Relaxed surfaces of Bi26Mg32In (P-31m)

Miller indices refer to the conventional cell with roughly a = 8.1 Å, c = 29.9 Å. A slab's termination, or an adsorbate's site, needn't be the most stable one. Unless it was free, the lattice is the bulk crystal's, which may come from another functional.

A (0001) slab (26 Bi, 1 In and 32 Mg atoms), relaxed in r2SCAN+rVV10:
59
Lattice="8.1032 0 0 -4.0516 7.0176 0 0 0 44.1401" pbc="T T F"
Bi 4.052 2.339 7.858
Bi 2.295 0.067 8.928
Bi 6.898 1.954 8.928
Bi 2.962 4.997 8.928
Mg 1.472 2.64 10.074
Mg -2.501 4.423 10.074
Mg 1.029 6.972 10.074
Mg 2.52 0.062 11.935
Mg 6.79 2.151 11.935
Mg 2.845 4.804 11.935
Bi 1.363 2.465 13.043
Bi -2.599 4.604 13.043
Bi 1.235 6.966 13.043
Mg 0 0 14.681
Mg 4.052 2.339 14.658
Mg 0 4.678 14.702
Bi 2.653 0.012 16.313
Bi 6.766 2.292 16.313
Bi 2.736 4.714 16.313
Mg 1.37 2.39 17.401
Mg -2.666 4.636 17.401
Mg 1.297 7.008 17.401
Mg 2.612 0.009 19.312
Mg 6.789 2.258 19.312
Mg 2.754 4.75 19.312
Bi 1.389 2.42 20.392
Bi -2.65 4.604 20.392
Bi 1.261 7.01 20.392
In 0 0 22.07
Mg 4.052 2.339 22.068
Mg 0 4.678 22.072
Bi 2.791 0.007 23.748
Bi 6.702 2.413 23.748
Bi 2.662 4.597 23.748
Mg 1.298 2.267 24.828
Mg -2.737 4.76 24.828
Mg 1.439 7.008 24.828
Mg 2.755 0.009 26.739
Mg 6.718 2.381 26.739
Mg 2.682 4.627 26.739
Bi 1.316 2.304 27.827
Bi -2.714 4.726 27.827
Bi 1.398 7.005 27.827
Mg 4.052 2.339 29.438
Mg 0 0 29.459
Mg 0 4.678 29.482
Bi 2.816 0.052 31.097
Bi 6.65 2.413 31.097
Bi 2.688 4.553 31.097
Mg 1.206 2.213 32.205
Mg -2.738 4.866 32.205
Mg 1.532 6.956 32.205
Mg 3.022 0.046 34.066
Mg 6.552 2.595 34.066
Mg 2.58 4.377 34.066
Bi 1.09 2.021 35.212
Bi -2.846 5.063 35.212
Bi 1.756 6.951 35.212
Bi 0 4.678 36.282

A (0001) slab (26 Bi, 1 In and 32 Mg atoms), relaxed in r2SCAN+rVV10 with the first 39 atoms held:
59
Lattice="8.1032 0 0 -4.0516 7.0176 0 0 0 42.4242" pbc="T T F"
Mg 2.702 0 11.951
Mg -1.351 2.34 11.951
Mg 2.7 4.677 11.951
Bi 5.41 0 13.045
Bi 1.346 2.332 13.045
Bi -2.705 4.685 13.045
Mg 0 0 14.669
Mg 4.052 2.339 14.689
Mg 0 4.678 14.689
Bi 2.674 0 16.317
Bi -1.337 2.316 16.317
Bi 2.715 4.702 16.317
Mg 5.362 0 17.405
Mg 1.371 2.374 17.405
Mg -2.681 4.643 17.405
Mg 2.632 0 19.318
Mg -1.316 2.28 19.318
Mg 2.735 4.738 19.318
Bi 5.326 0 20.397
Bi 1.388 2.405 20.397
Bi -2.663 4.613 20.397
In 0 0 22.07
Mg 4.052 2.339 22.07
Mg 0 4.678 22.07
Bi 2.777 0 23.743
Bi -1.388 2.405 23.743
Bi 2.663 4.613 23.743
Mg 5.471 0 24.822
Mg 1.316 2.28 24.822
Mg -2.735 4.738 24.822
Mg 2.741 0 26.736
Mg -1.371 2.374 26.736
Mg 2.681 4.643 26.736
Bi 5.429 0 27.823
Bi 1.337 2.316 27.823
Bi -2.715 4.702 27.823
Mg 0 0 29.471
Mg 4.052 2.339 29.451
Mg 0 4.678 29.451
Bi 4.052 2.339 8.019
Bi 0 4.678 8.019
Bi 2.1 0 8.928
Bi -1.05 1.819 8.928
Bi 3.001 5.198 8.928
Mg 4.991 0 10.07
Mg 1.556 2.695 10.07
Mg -2.496 4.322 10.07
Bi 2.734 0 31.018
Bi -1.367 2.367 31.018
Bi 2.685 4.65 31.018
Mg 5.452 0 32.236
Mg 1.326 2.296 32.236
Mg -2.726 4.721 32.236
Mg 2.778 0 34.061
Mg -1.389 2.406 34.061
Mg 2.662 4.611 34.061
Bi 5.497 0 35.187
Bi 1.303 2.257 35.187
Bi -2.749 4.761 35.187
